Relaxed surfaces of ZrNbN (P4/nmm)

Miller indices refer to the conventional cell with roughly a = 3.3 Å, c = 7.8 Å. A slab's termination, or an adsorbate's site, needn't be the most stable one. Unless it was free, the lattice is the bulk crystal's, which may come from another functional.

A (110) slab (10 N, 10 Nb and 10 Zr atoms), relaxed in PBEsol:
30
Lattice="4.6536 0 0 0 7.8279 0 0 0 24.3072" pbc="T T F"
Nb 2.327 3.205 7.436
Nb 0 4.623 7.436
N 2.327 1.107 7.525
N 0 6.721 7.525
Zr 0 1.082 7.672
Zr 2.327 6.746 7.672
Nb 0 3.263 9.793
Nb 2.327 4.564 9.793
N 0 1.07 9.852
Zr 2.327 1.176 9.879
Zr 0 6.651 9.879
N 2.327 6.757 9.852
Zr 0 1.145 12.154
N 2.327 1.078 12.154
Nb 2.327 3.249 12.154
Nb 0 4.579 12.154
N 0 6.749 12.154
Zr 2.327 6.683 12.154
Zr 2.327 1.176 14.428
Zr 0 6.651 14.428
N 0 1.07 14.455
Nb 0 3.263 14.514
Nb 2.327 4.564 14.514
N 2.327 6.757 14.455
Zr 0 1.082 16.636
Zr 2.327 6.746 16.636
N 2.327 1.107 16.782
N 0 6.721 16.782
Nb 2.327 3.205 16.871
Nb 0 4.623 16.871

A (001) slab (4 N, 4 Nb and 4 Zr atoms), relaxed in PBEsol:
12
Lattice="3.2906 0 0 0 3.2906 0 0 0 28.4621" pbc="T T F"
N 0.823 0.823 7.48
Zr 2.468 2.468 7.685
Nb 0.823 0.823 9.667
Nb 2.468 2.468 10.994
Zr 0.823 0.823 13.109
N 2.468 2.468 13.143
N 0.823 0.823 15.319
Zr 2.468 2.468 15.353
Nb 0.823 0.823 17.468
Nb 2.468 2.468 18.796
Zr 0.823 0.823 20.777
N 2.468 2.468 20.982

A (211) slab (16 N, 16 Nb and 16 Zr atoms), relaxed in PBEsol:
48
Lattice="7.358 0 0 -2.9432 7.965 0 0 0 26.256" pbc="T T F"
Zr 3.437 1.861 7.755
Nb 5.377 4.08 7.813
N 0.528 7.738 8.076
Nb 0.303 5.708 8.225
N 5.535 2.083 8.287
Zr 2.602 7.905 8.844
Zr 0.291 2.262 9.092
Nb 2.601 4.448 9.136
N 0.346 0.11 9.425
N 2.551 2.355 9.67
Nb 4.816 5.968 9.663
Zr 2.52 0.16 10.102
Zr 4.76 2.567 10.454
Nb -0.389 4.75 10.668
N 4.784 0.348 10.843
N -0.363 2.605 11.147
Nb 1.832 6.149 11.142
Zr 6.994 0.422 11.617
Zr 1.853 2.815 11.814
Nb 4.046 5.042 12.146
N 1.835 0.632 12.26
N 4.043 2.905 12.574
Nb -1.096 6.479 12.651
Zr 4.048 0.698 12.997
Zr -1.105 3.109 13.259
Nb 1.096 5.293 13.605
N 6.258 0.901 13.682
N 1.108 3.174 13.996
Nb 3.312 6.73 14.11
Zr 1.09 0.992 14.442
Zr 3.307 3.385 14.639
N 3.306 1.201 15.109
Nb -1.832 5.622 15.114
N 5.517 3.458 15.413
Nb 0.389 7.022 15.588
Zr 5.541 1.24 15.802
Zr 0.423 3.647 16.154
N 0.393 1.452 16.586
Nb 2.542 5.803 16.593
N 2.598 3.696 16.831
Nb -2.601 7.323 17.12
Zr 2.653 1.545 17.164
Zr 4.756 3.867 17.412
N 4.766 1.724 17.969
Nb -0.303 6.063 18.031
N -0.528 4.034 18.18
Nb 1.981 7.692 18.443
Zr -0.493 1.946 18.501

A (321) slab (24 N, 24 Nb and 24 Zr atoms), relaxed in PBEsol:
72
Lattice="9.1067 0 0 3.1616 10.2674 0 0 0 25.6812" pbc="T T F"
Nb 9.356 6.835 7.724
Zr 6.478 7.486 7.729
N 4.671 6.416 7.908
Nb 2.784 5.627 7.99
N 7.667 5.691 8.012
Zr 5.805 4.588 8.44
Nb 2.747 2.935 8.544
Zr 8.853 3.824 8.609
N 6.975 2.667 8.701
Nb 5.144 1.627 8.789
N 0.962 1.879 8.884
Zr 8.165 0.82 9.274
Zr 2.115 -0.001 9.444
Nb 8.316 9.249 9.395
N 3.418 9.164 9.637
Nb 10.745 8.05 9.73
N 6.445 8.247 9.76
Zr 4.527 7.161 10.053
Zr 7.725 6.315 10.288
Nb 10.69 5.433 10.392
N 5.786 5.188 10.527
Nb 3.897 4.114 10.698
N 8.823 4.307 10.721
Zr 6.904 3.186 11.022
Zr 1.016 2.447 11.17
Nb 4.008 1.516 11.284
N 8.184 1.309 11.395
Nb 6.287 0.198 11.585
N 2.115 0.431 11.572
Zr 3.339 9.604 11.911
Zr 6.523 8.779 12.018
Nb 9.532 7.895 12.219
N 4.607 7.682 12.273
Nb 2.751 6.598 12.527
N 7.656 6.812 12.494
Zr 5.737 5.684 12.766
Zr 8.909 4.905 12.915
N 6.99 3.777 13.188
Nb 2.789 3.991 13.155
N 0.933 2.908 13.409
Nb 5.115 2.695 13.462
Zr 8.124 1.811 13.663
Zr 2.201 0.986 13.77
Nb 5.197 0.124 14.096
N 3.424 10.159 14.109
N 6.463 9.28 14.286
Nb 10.639 9.074 14.397
Zr 4.524 8.142 14.511
Zr 7.742 7.404 14.659
N 5.824 6.283 14.96
Nb 10.75 6.476 14.983
N 8.86 5.402 15.154
Nb 3.957 5.157 15.289
Zr 6.921 4.275 15.393
Zr 10.119 3.429 15.628
N 8.201 2.342 15.921
N 2.122 1.425 16.044
Nb 3.901 2.54 15.951
Zr 0.263 0.323 16.237
Nb 6.33 1.341 16.287
Zr 6.481 9.77 16.408
N 4.577 8.711 16.797
Nb 9.503 8.962 16.892
N 7.672 7.922 16.98
Zr 5.793 6.766 17.072
Nb 2.792 7.655 17.137
Zr 8.841 6.002 17.241
N 6.979 4.899 17.669
Nb 2.756 4.963 17.691
N 9.975 4.174 17.773
Zr 8.169 3.104 17.952
Nb 5.29 3.755 17.957

A (210) slab (14 N, 14 Nb and 14 Zr atoms), relaxed in PBEsol:
42
Lattice="7.358 0 0 0 7.8279 0 0 0 24.5654" pbc="T T F"
Nb 1.03 4.741 7.522
Zr 1.285 1.027 7.742
N 1.3 6.724 7.656
Nb 3.241 3.279 8.184
N 3.331 1.086 8.27
Zr 3.34 6.681 8.458
Nb 5.58 4.634 8.814
N 5.486 6.734 9.048
Zr 5.411 1.104 9.103
N 0.342 1.07 9.695
Nb 0.366 3.238 9.654
Zr 0.308 6.663 9.718
Nb 2.561 4.568 10.429
Zr 2.572 1.15 10.506
N 2.578 6.743 10.488
Nb 4.79 3.292 11.125
N 4.802 1.075 11.176
Zr 4.79 6.646 11.284
Zr 7.008 1.161 11.882
Nb 6.99 4.577 11.893
N 7.001 6.751 11.888
N 1.829 1.077 12.677
Nb 1.84 3.251 12.673
Zr 1.821 6.667 12.683
Zr 4.04 1.181 13.282
Nb 4.04 4.536 13.441
N 4.028 6.753 13.389
N 6.252 1.084 14.078
Nb 6.268 3.26 14.136
Zr 6.257 6.678 14.059
Zr 1.164 1.165 14.848
Nb 1.106 4.589 14.912
N 1.13 6.757 14.87
N 3.343 1.094 15.517
Zr 3.418 6.724 15.463
Nb 3.25 3.194 15.752
Zr 5.49 1.147 16.107
N 5.498 6.742 16.295
Nb 5.589 4.549 16.381
Zr 0.186 6.801 16.823
N 0.172 1.104 16.91
Nb 0.442 3.086 17.043

A (111) slab (10 N, 10 Nb and 10 Zr atoms), relaxed in PBEsol:
30
Lattice="4.6536 0 0 2.3268 8.1664 0 0 0 25.7578" pbc="T T F"
Nb 4.654 4.145 7.749
N 4.654 6.11 8.132
Zr 2.327 6.125 8.287
N 4.654 0.007 8.776
Zr 4.654 8.163 8.904
Nb 4.654 1.986 9.351
Nb 2.327 3.483 9.475
Zr 4.654 5.363 10.385
N 2.327 5.471 10.381
N 4.654 7.544 10.998
Zr 2.327 7.612 11.054
Nb 2.327 1.497 11.528
Nb 4.654 2.721 11.95
Zr 2.327 4.727 12.551
N 4.654 4.817 12.572
N 2.327 6.875 13.186
Zr 4.654 6.965 13.207
Nb 4.654 0.805 13.807
Nb 2.327 2.028 14.23
Zr 4.654 4.08 14.704
N 2.327 4.148 14.759
N 4.654 6.221 15.377
Zr 2.327 6.329 15.372
Nb 2.327 0.043 16.283
Nb 4.654 1.54 16.407
Zr 2.327 3.529 16.854
N 4.654 3.519 16.982
Zr 4.654 5.567 17.471
N 2.327 5.582 17.625
Nb 2.327 7.547 18.009

A (312) slab (22 N, 22 Nb and 22 Zr atoms), relaxed in PBEsol:
66
Lattice="9.1067 0 0 4.3506 9.2552 0 0 0 26.6309" pbc="T T F"
Zr 7.622 7.878 7.789
Nb 10.506 7.314 8.004
N 5.82 6.913 8.281
Nb 3.939 6.161 8.53
N 8.834 6.264 8.578
Zr 2.119 1.6 8.721
Nb 5.042 0.797 8.799
N 0.332 0.69 9.262
Zr 6.973 5.312 9.295
Nb 11.914 9.119 9.504
N 7.618 9.185 9.561
Zr 10.035 4.686 9.659
Nb 3.971 3.764 9.85
Zr 5.709 8.193 10.148
N 8.166 3.648 10.164
Nb 6.339 2.609 10.501
N 2.12 2.851 10.496
Zr 8.894 7.522 10.587
Nb 11.882 6.732 10.899
Zr 9.296 1.92 11.111
N 6.972 6.48 11.139
Zr 3.344 1.119 11.521
Nb 5.065 5.522 11.597
N 10.027 5.737 11.566
Nb 6.357 0.363 11.936
N 1.424 0.159 12.12
Zr 8.105 4.746 12.207
Zr 2.177 4.026 12.498
N 8.837 8.642 12.546
Nb 13.043 8.475 12.644
Nb 5.172 3.234 12.944
N 9.357 3.055 13.112
Zr 6.917 7.643 13.156
N 3.316 2.287 13.519
Zr 10.107 6.955 13.475
Nb 7.502 2.109 13.687
Nb 3.981 6.123 13.986
Zr 1.39 1.317 14.133
N 8.188 5.956 14.085
Zr 4.569 0.597 14.424
N 11.249 5.183 14.511
Nb 6.317 4.98 14.695
Nb 11.96 9.076 15.034
Zr 9.33 4.224 15.11
N 6.998 8.861 15.065
Zr 3.378 3.422 15.52
N 10.052 8.118 15.492
Nb 5.143 7.866 15.732
Zr 8.131 7.076 16.043
N 1.447 2.492 16.135
Nb 6.335 2.734 16.13
N 4.508 1.695 16.467
Zr 11.315 6.405 16.483
Nb 8.703 1.579 16.781
Zr 2.639 0.656 16.972
N 9.406 5.413 17.07
Nb 5.11 5.479 17.127
Zr 5.701 0.031 17.336
N 3.235 4.653 17.369
Nb 7.632 4.546 17.832
Zr 10.555 3.743 17.91
N 8.19 8.334 18.053
Nb 3.978 8.437 18.101
N 11.204 7.685 18.35
Nb 6.519 7.284 18.627
Zr 9.403 6.72 18.842

A (101) slab (10 N, 10 Nb and 10 Zr atoms), relaxed in PBEsol:
30
Lattice="3.2906 0 0 0 8.4914 0 0 0 29.5086" pbc="T T F"
Zr 2.468 5.335 7.754
Nb 0.823 2.814 8.099
N 2.468 7.244 8.567
Nb 2.468 0.774 9.011
N 0.823 4.664 9.086
Zr 0.823 6.703 9.967
Zr 2.468 3.967 10.556
Nb 0.823 1.397 11.134
N 2.468 6.013 11.45
N 0.823 3.335 12.058
Nb 2.468 8.008 12.21
Zr 0.823 5.377 12.955
Zr 2.468 2.661 13.557
Nb 0.823 0.093 14.256
N 2.468 4.699 14.434
N 0.823 2.083 15.075
Nb 2.468 6.688 15.253
Zr 0.823 4.12 15.952
Zr 2.468 1.404 16.554
Nb 0.823 7.265 17.298
N 2.468 3.446 17.451
N 0.823 0.769 18.059
Nb 2.468 5.385 18.375
Zr 0.823 2.814 18.953
Zr 2.468 0.079 19.542
N 2.468 2.117 20.423
Nb 0.823 6.008 20.497
N 0.823 8.029 20.941
Nb 2.468 3.967 21.41
Zr 0.823 1.447 21.755

A (311) slab (20 N, 20 Nb and 20 Zr atoms), relaxed in PBEsol:
60
Lattice="8.4914 0 0 3.8255 9.677 0 0 0 25.1328" pbc="T T F"
Nb 7.858 7.304 7.521
N 9.741 6.897 7.939
Zr 7.905 2.013 8.034
Nb 3.215 0.313 8.268
N 1.388 1.257 8.254
Zr 3.222 6.138 8.293
Nb 6.558 4.746 8.446
N 8.447 3.872 8.88
Zr 10.246 8.77 8.977
N 3.803 7.957 9.144
Zr 1.983 3.087 9.295
Nb 5.857 7.195 9.299
Nb 5.18 1.897 9.424
N 7.162 1.102 9.85
Zr 9.011 5.891 9.867
Zr 0.707 0.199 10.146
N 2.607 5.137 10.14
Nb 4.614 4.333 10.345
Nb 7.708 8.675 10.54
Zr 7.734 3.074 10.942
N 9.721 7.888 10.906
N 1.321 2.262 11.196
Zr 3.28 7.079 11.231
Nb 3.347 1.466 11.405
Nb 6.448 5.809 11.58
Zr 6.469 0.252 11.893
N 8.459 5.051 11.907
Zr 2.041 4.249 12.208
N 3.879 9.112 12.191
Nb 5.866 8.292 12.485
Nb 5.176 3.008 12.648
N 7.162 2.188 12.942
Zr 9 7.051 12.925
Zr 0.747 1.371 13.24
N 2.583 6.249 13.226
Nb 4.594 5.491 13.553
Nb 3.869 0.157 13.727
Zr 7.762 4.221 13.902
N 9.72 9.039 13.937
N 9.812 3.412 14.227
Zr 3.308 8.226 14.191
Nb 3.334 2.625 14.593
Nb 6.428 6.967 14.788
Zr 6.509 1.424 14.987
N 8.434 6.163 14.993
N 8.546 0.521 15.283
Zr 10.522 5.409 15.265
Nb 5.862 9.403 15.709
Nb 5.184 4.105 15.834
Zr 9.059 8.213 15.838
N 7.239 3.343 15.988
Zr 9.287 2.53 16.155
N 11.086 7.428 16.253
Nb 4.484 6.554 16.687
Zr 7.82 5.162 16.839
N 5.828 0.366 16.879
Nb 4.001 1.31 16.865
Zr 11.628 9.287 17.099
N 9.793 4.403 17.194
Nb 3.184 3.996 17.612

A (212) slab (16 N, 16 Nb and 16 Zr atoms), relaxed in PBEsol:
48
Lattice="7.358 0 0 1.4716 8.3629 0 0 0 26.2217" pbc="T T F"
Zr 6.452 2.262 7.842
Nb 1.332 4.461 7.859
N 1.171 2.465 8.355
N 6.423 0.264 8.47
Nb 5.36 4.846 8.753
Nb 7.535 6.663 8.946
Zr 3.289 2.655 9.126
Zr 1.121 0.422 9.239
N 5.526 2.948 9.67
N 3.304 0.646 9.812
Nb 2.528 5.393 10.054
Nb 4.815 6.978 10.336
Zr 7.726 3.294 10.397
Zr 5.493 0.88 10.465
N 0.382 1.173 11.146
N 2.599 3.457 11.062
Nb 6.98 6.016 11.565
Zr 4.793 3.781 11.671
Nb 1.832 7.465 11.822
Zr 2.584 1.359 11.9
N 6.984 3.995 12.396
N 4.79 1.681 12.503
Zr 1.833 4.324 13.026
Nb 4.044 6.551 12.957
Zr 6.996 1.891 13.196
Nb 6.257 8.027 13.264
N 4.04 4.533 13.719
N 1.846 2.22 13.825
Zr 6.245 4.856 14.321
Nb 8.469 7.113 14.4
Zr 4.037 2.434 14.551
Nb 1.85 0.199 14.657
N 1.089 5.042 15.075
N 6.23 2.758 15.16
Zr 1.104 2.921 15.824
Zr 3.337 5.335 15.757
Nb 5.486 7.6 15.886
Nb 6.301 0.821 16.168
N 5.526 5.569 16.409
N 3.304 3.267 16.552
Zr 7.709 5.793 16.983
Zr 5.541 3.56 17.095
Nb 2.766 7.914 17.276
Nb 3.469 1.369 17.469
N 2.407 5.951 17.751
N 7.659 3.75 17.867
Nb 7.497 1.754 18.363
Zr 2.377 3.953 18.379

A (310) slab (20 N, 20 Nb and 20 Zr atoms), relaxed in PBEsol:
60
Lattice="7.8279 0 0 0 10.4057 0 0 0 24.3652" pbc="T T F"
Nb 4.726 3.512 7.509
Nb 3.101 8.715 7.509
N 6.711 3.785 7.667
N 1.117 8.988 7.667
Zr 1.024 3.741 7.753
Zr 6.804 8.944 7.753
Nb 4.594 0.54 8.393
Nb 3.234 5.743 8.393
N 6.748 0.459 8.59
N 1.08 5.662 8.59
Zr 1.145 0.483 8.721
Zr 6.683 5.686 8.721
Nb 3.254 2.6 9.528
Nb 4.574 7.803 9.528
Zr 6.654 2.533 9.592
N 1.068 2.615 9.597
Zr 1.174 7.736 9.592
N 6.76 7.818 9.597
Nb 4.561 4.662 10.565
Nb 3.267 9.865 10.565
Zr 1.147 4.672 10.696
N 6.741 4.672 10.653
N 1.086 9.875 10.653
Zr 6.681 9.875 10.696
Nb 4.571 1.55 11.64
Nb 3.256 6.752 11.64
Zr 1.163 1.586 11.661
N 6.747 1.571 11.656
N 1.081 6.774 11.656
Zr 6.665 6.789 11.661
N 1.081 3.632 12.71
Zr 6.665 3.617 12.705
Nb 3.256 3.653 12.725
Zr 1.163 8.82 12.705
N 6.747 8.835 12.71
Nb 4.571 8.856 12.725
N 1.086 0.531 13.712
Zr 6.681 0.53 13.669
Zr 1.147 5.733 13.669
N 6.741 5.734 13.712
Nb 3.267 0.541 13.8
Nb 4.561 5.744 13.8
Nb 4.574 2.603 14.837
N 6.76 2.588 14.768
Zr 1.174 2.67 14.773
N 1.068 7.791 14.768
Nb 3.254 7.806 14.837
Zr 6.654 7.873 14.773
Zr 6.683 4.72 15.645
Zr 1.145 9.923 15.645
N 1.08 4.744 15.775
N 6.748 9.947 15.775
Nb 3.234 4.663 15.973
Nb 4.594 9.866 15.973
Zr 6.804 1.462 16.613
Zr 1.024 6.665 16.613
N 1.117 1.418 16.699
N 6.711 6.621 16.699
Nb 3.101 1.69 16.856
Nb 4.726 6.893 16.856

A (210) slab (28 N, 28 Nb and 28 Zr atoms), relaxed in PBEsol:
84
Lattice="7.8279 0 0 0 14.7159 0 0 0 25.3011" pbc="T T F"
Nb 4.755 1.159 7.518
N 6.728 0.89 7.646
Zr 1.037 0.898 7.747
Nb 3.284 13.625 8.195
Nb 3.088 6.395 8.271
N 1.103 13.563 8.281
N 1.106 6.086 8.378
Zr 6.79 6.11 8.474
Zr 6.703 13.559 8.471
Nb 4.581 4.037 8.823
Nb 4.604 11.416 8.913
N 6.736 4.084 9.033
N 6.729 11.378 9
Zr 1.137 4.042 9.146
Zr 1.108 11.477 9.135
Nb 3.149 9.152 9.546
Nb 3.261 1.833 9.643
N 1.074 1.815 9.721
Zr 6.659 1.89 9.716
N 1.085 9.275 9.773
Zr 6.733 9.315 9.843
Zr 1.156 7.049 10.443
Nb 4.584 7.005 10.401
N 6.749 7.02 10.423
Nb 4.581 14.352 10.417
Zr 1.158 14.344 10.511
N 6.753 14.345 10.499
Nb 3.271 4.805 11.115
N 1.078 4.781 11.188
N 1.076 12.126 11.215
Nb 3.271 12.128 11.172
Zr 6.667 4.775 11.261
Zr 6.655 12.136 11.263
Zr 1.15 2.541 11.906
Nb 4.57 2.583 11.877
N 6.745 2.561 11.9
Nb 4.54 9.924 11.868
N 6.754 9.925 11.912
Zr 1.182 9.953 11.98
N 1.082 0.368 12.651
Nb 3.26 0.368 12.651
Zr 6.66 0.368 12.651
N 1.082 7.726 12.651
Nb 3.237 7.726 12.651
Zr 6.684 7.726 12.651
Zr 1.182 5.499 13.321
Nb 4.54 5.528 13.433
N 6.754 5.527 13.39
Zr 1.15 12.91 13.395
Nb 4.57 12.869 13.424
N 6.745 12.891 13.401
Zr 6.655 3.315 14.038
Zr 6.667 10.677 14.04
N 1.076 3.326 14.087
Nb 3.271 3.323 14.129
N 1.078 10.671 14.114
Nb 3.271 10.646 14.186
Zr 1.158 1.107 14.79
N 6.753 1.106 14.802
Nb 4.581 1.1 14.884
Zr 1.156 8.403 14.858
Nb 4.584 8.446 14.9
N 6.749 8.432 14.879
Zr 6.733 6.136 15.458
N 1.085 6.177 15.528
N 1.074 13.637 15.58
Zr 6.659 13.562 15.585
Nb 3.261 13.619 15.658
Nb 3.149 6.3 15.756
Zr 1.108 3.975 16.166
Zr 1.137 11.41 16.155
N 6.729 4.074 16.301
N 6.736 11.367 16.268
Nb 4.604 4.035 16.388
Nb 4.581 11.415 16.478
Zr 6.703 1.893 16.83
Zr 6.79 9.342 16.827
N 1.106 9.366 16.923
N 1.103 1.888 17.021
Nb 3.088 9.057 17.03
Nb 3.284 1.827 17.106
Zr 1.037 14.554 17.554
N 6.728 14.562 17.655
Nb 4.755 14.293 17.783

A (311) slab (20 N, 20 Nb and 20 Zr atoms), relaxed in PBEsol:
60
Lattice="8.4914 0 0 3.8255 9.677 0 0 0 25.6068" pbc="T T F"
Zr 9.22 5.988 7.783
Nb 4.45 4.313 8.044
N 2.7 5.265 7.996
Nb 7.783 8.538 8.222
N 9.735 7.923 8.589
Zr 7.867 3.133 8.746
Nb 3.209 1.551 8.935
N 1.332 2.331 8.997
Zr 3.28 7.114 9.054
Nb 6.464 5.863 9.15
N 8.458 5.043 9.596
Zr 6.469 0.127 9.688
Zr 2.046 4.238 9.93
N 3.837 9.067 9.947
Nb 5.854 8.341 10.062
Nb 5.165 2.979 10.234
N 7.175 2.186 10.565
Zr 9.007 7.028 10.653
Zr 0.721 1.335 10.89
N 2.615 6.258 10.941
Nb 4.629 5.437 11.141
Nb 3.871 0.134 11.249
Zr 7.774 4.203 11.623
N 9.738 9.022 11.627
N 9.817 3.373 11.936
Zr 3.313 8.184 12.027
Nb 3.304 2.599 12.174
Nb 6.441 6.961 12.363
Zr 6.468 1.369 12.6
N 8.437 6.164 12.689
N 8.546 0.549 12.918
Zr 10.515 5.345 13.007
Nb 5.876 9.43 13.244
Nb 5.187 4.114 13.432
Zr 9.004 8.207 13.58
N 7.166 3.341 13.671
Zr 9.208 2.51 13.983
N 11.07 7.369 13.98
Nb 4.62 6.579 14.357
Nb 3.862 1.277 14.466
N 5.876 0.455 14.666
Zr 7.77 5.378 14.717
N 9.808 4.528 15.042
Zr 11.801 9.362 14.953
Nb 3.327 3.735 15.373
Nb 6.463 8.05 15.544
Zr 6.445 2.475 15.677
N 8.48 7.323 15.66
Zr 10.514 6.586 15.919
N 8.525 1.671 16.01
Nb 2.028 0.851 16.456
N 7.16 4.383 16.609
Zr 9.037 9.276 16.553
Nb 5.283 5.163 16.671
Zr 9.115 3.581 16.86
N 11.074 8.468 17.018
Nb 4.534 7.853 17.385
N 5.792 1.448 17.611
Nb 4.042 2.401 17.563
Zr 7.763 0.726 17.824

A (313) slab (22 N, 22 Nb and 22 Zr atoms), relaxed in PBEsol:
66
Lattice="8.4914 0 0 -1.2752 10.3273 0 0 0 26.4522" pbc="T T F"
Zr 3.885 9.566 7.832
Nb 2.6 1.019 8.068
N 5.853 9.772 8.503
N 4.61 1.154 8.582
Nb 1.497 7.984 8.565
Zr 3.99 6.304 8.71
Nb -0.642 9.712 8.984
Nb 1.558 4.769 9.441
Zr 6.629 1.341 9.508
N 5.933 6.565 9.472
N 3.367 8.264 9.513
Zr 4.062 3.055 9.62
Nb -0.544 6.684 9.866
Zr 5.39 8.53 10.339
Nb 1.461 1.757 10.376
N 6.03 3.343 10.361
N 3.377 5.137 10.427
Zr 2.634 10.269 10.492
Nb 8.023 3.673 10.92
N 6.005 0.237 11.295
Zr 5.427 5.35 11.281
N 3.367 2.007 11.43
Zr 2.671 7.151 11.38
Nb 0.077 8.869 11.472
Nb 8.053 0.458 11.998
N 4.735 7.393 12.243
Zr 5.444 2.247 12.319
Zr 2.673 4.018 12.294
Nb 0.08 5.77 12.443
N 2.068 9.159 12.358
Nb 6.708 7.623 13.027
Zr 2.641 0.837 13.237
N 4.728 4.263 13.178
Zr 4.141 9.437 13.216
N 2.054 6.011 13.274
Nb 0.073 2.651 13.426
Nb 6.701 4.503 14.009
N 4.714 1.115 14.094
Zr 1.338 8.026 14.133
N 2.046 2.88 14.209
Zr 4.108 6.256 14.158
Nb 7.219 9.815 14.455
Nb 6.704 1.404 14.98
N 3.415 8.266 15.022
Zr 4.11 3.123 15.072
Zr 1.354 4.923 15.171
N 0.776 10.036 15.158
Nb 7.25 6.601 15.532
Zr 4.147 0.005 15.961
N 3.405 5.137 16.025
Zr 1.391 1.744 16.113
N 0.751 6.931 16.091
Nb 5.321 8.517 16.076
Nb 7.325 3.59 16.586
Zr 2.719 7.219 16.832
N 3.414 2.01 16.94
Zr 0.152 8.933 16.944
N 0.849 3.709 16.98
Nb 5.224 5.505 17.012
Nb 7.423 0.561 17.468
Zr 2.792 3.97 17.743
N 0.929 0.502 17.95
Nb 5.284 2.289 17.888
N 2.171 9.119 17.87
Nb 4.181 9.254 18.384
Zr 2.896 0.708 18.621

A (104) slab (14 N, 14 Nb and 14 Zr atoms), relaxed in PBEsol:
42
Lattice="3.2906 0 0 0 15.3141 0 0 0 26.1541" pbc="T T F"
Zr 2.468 1.044 7.746
N 2.468 4.934 7.94
Nb 2.468 9.488 8.074
Nb 0.823 11.46 8.253
N 0.823 15.1 8.419
Zr 0.823 3.786 8.484
Nb 2.468 6.372 9.198
Zr 2.468 13.812 9.34
N 2.468 2.298 9.398
Nb 0.823 8.622 9.889
N 0.823 12.385 10.141
Zr 0.823 1.008 10.396
Zr 2.468 10.998 10.901
Nb 2.468 3.546 11.136
N 2.468 14.881 11.192
Nb 0.823 5.696 11.369
N 0.823 9.624 11.741
Zr 0.823 13.497 12.081
Zr 2.468 8.157 12.499
N 2.468 12.103 12.882
Nb 2.468 0.68 12.988
Nb 0.823 2.839 13.166
N 0.823 6.73 13.272
Zr 0.823 10.676 13.656
Zr 2.468 5.337 14.073
N 2.468 9.21 14.413
Nb 2.468 13.138 14.785
N 0.823 3.952 14.962
Nb 0.823 15.287 15.018
Zr 0.823 7.835 15.253
Zr 2.468 2.511 15.758
N 2.468 6.448 16.013
Nb 2.468 10.211 16.265
N 0.823 1.221 16.756
Zr 0.823 5.022 16.814
Nb 0.823 12.461 16.956
N 2.468 3.733 17.736
Zr 2.468 15.047 17.67
Nb 2.468 7.373 17.901
Nb 0.823 9.345 18.08
N 0.823 13.9 18.214
Zr 0.823 2.476 18.408
